Relaxed point defects in Ca3S2As2AlLi (P2/m)

Each is one defect in a periodic cell, named by the atoms that it adds and removes. Nearby atoms may have rearranged, and its site needn't be the most stable one. Unless it was free, the lattice is the bulk crystal's, which may come from another functional.

One S vacancy (Al8As16Ca24Li8S15), relaxed in r2SCAN+rVV10:
71
Lattice="7.1385 -8.143 0.0062 7.1385 8.143 0.0062 -16.6448 0 13.4295" pbc="T T T"
Ca 7.138 -4.071 0.008
Ca 3.565 -2.036 0.006
Ca 10.711 -2.038 0.01
Ca 0.001 0 0
Ca 7.154 0 0.006
Ca 3.565 2.036 0.006
Ca 10.711 2.038 0.01
Ca 7.138 4.071 0.008
S 4.766 -4.067 1.614
S 1.183 -2.036 1.621
S 8.329 -2.04 1.624
S 11.903 0 1.619
S 1.183 2.036 1.621
S 8.329 2.04 1.624
S 4.766 4.067 1.614
Ca 2.369 -4.07 3.211
Ca -1.18 -2.036 3.233
Ca 5.971 -2.038 3.241
Ca 2.343 0 3.225
Ca 9.501 0 3.217
Ca -1.18 2.036 3.233
Ca 5.971 2.038 3.241
Ca 2.369 4.07 3.211
As -3.549 -2.035 5.002
As 3.593 -2.035 4.999
As -3.549 2.035 5.002
As 3.593 2.035 4.999
As -0.048 -4.073 5.1
As -0.05 0 5.1
As 7.093 0 5.104
As -0.048 4.073 5.1
Al 4.755 0 5.846
Li 1.211 -6.108 5.857
Al -2.388 -4.071 5.851
Li 1.211 -2.037 5.855
Al -2.389 0 5.852
Li 1.211 2.037 5.855
Al -2.388 4.071 5.851
Li 1.211 6.108 5.857
Li -3.576 -6.108 7.584
Al 0.019 -4.072 7.591
Li -3.578 -2.037 7.588
Al -7.118 0 7.585
Al 0.02 0 7.592
Li -3.578 2.037 7.588
Al 0.019 4.072 7.591
Li -3.576 6.108 7.584
As -2.319 -4.072 8.342
As -9.457 0 8.332
As -2.32 0 8.342
As -2.319 4.072 8.342
As -5.958 -2.038 8.437
As 1.182 -2.035 8.44
As -5.958 2.038 8.437
As 1.182 2.035 8.44
Ca -4.733 -4.074 10.231
Ca -8.33 -2.037 10.202
Ca -1.191 -2.035 10.209
Ca -11.871 0 10.228
Ca -4.733 0 10.23
Ca -8.33 2.037 10.202
Ca -1.191 2.035 10.209
Ca -4.733 4.074 10.231
S -7.13 -4.077 11.833
S -10.692 -2.032 11.826
S -3.553 -2.036 11.823
S -14.269 0 11.827
S -7.134 0 11.831
S -10.692 2.032 11.826
S -3.553 2.036 11.823
S -7.13 4.077 11.833
